Relaxed crystal structures

Ba8ZrTi7O24 (I4mm), relaxed in HSE06:
{"group": "I4mm", "cell": {"a": 7.97, "c": 16.493}, "sites": [["Ba", "8c", 0.2451, 0.2451, 0], ["Ba", "8c", 0.2481, 0.2481, 0.253], ["Zr", "2a", 0, 0, 0.6265], ["Ti", "2a", 0, 0, 0.132], ["Ti", "2a", 0, 0, 0.3805], ["Ti", "2a", 0, 0, 0.8769], ["Ti", "4b", 0, 0.5, 0.1323], ["Ti", "4b", 0, 0.5, 0.381], ["O", "2a", 0, 0, 0.2418], ["O", "2a", 0, 0, 0.491], ["O", "2a", 0, 0, 0.7488], ["O", "2a", 0, 0, 0.9887], ["O", "4b", 0, 0.5, 0.2416], ["O", "4b", 0, 0.5, 0.4892], ["O", "8d", 0.2485, 0, 0.1214], ["O", "8d", 0.2486, 0, 0.3706], ["O", "8d", 0.2514, 0, 0.8708], ["O", "8d", 0.2595, 0, 0.6189]]}

Ba6PtTi5O18 (P3m1), relaxed in HSE06:
{"group": "P3m1", "cell": {"a": 5.715, "c": 14.061}, "sites": [["Ba", "1a", 0, 0, 0], ["Ba", "1a", 0, 0, 0.3075], ["Ba", "1b", "1/3", "2/3", 0.1531], ["Ba", "1b", "1/3", "2/3", 0.6524], ["Ba", "1c", "2/3", "1/3", 0.4959], ["Ba", "1c", "2/3", "1/3", 0.8069], ["Pt", "1a", 0, 0, 0.7491], ["Ti", "1a", 0, 0, 0.5528], ["Ti", "1b", "1/3", "2/3", 0.3982], ["Ti", "1b", "1/3", "2/3", 0.9004], ["Ti", "1c", "2/3", "1/3", 0.0537], ["Ti", "1c", "2/3", "1/3", 0.2443], ["O", "3d", 0.166, 0.834, 0.4887], ["O", "3d", 0.1711, 0.8289, 0.8316], ["O", "3d", 0.4969, 0.5031, 0.3285], ["O", "3d", 0.5003, 0.4997, 0.9912], ["O", "3d", 0.8154, 0.1846, 0.16], ["O", "3d", 0.8498, 0.1502, 0.6573]]}
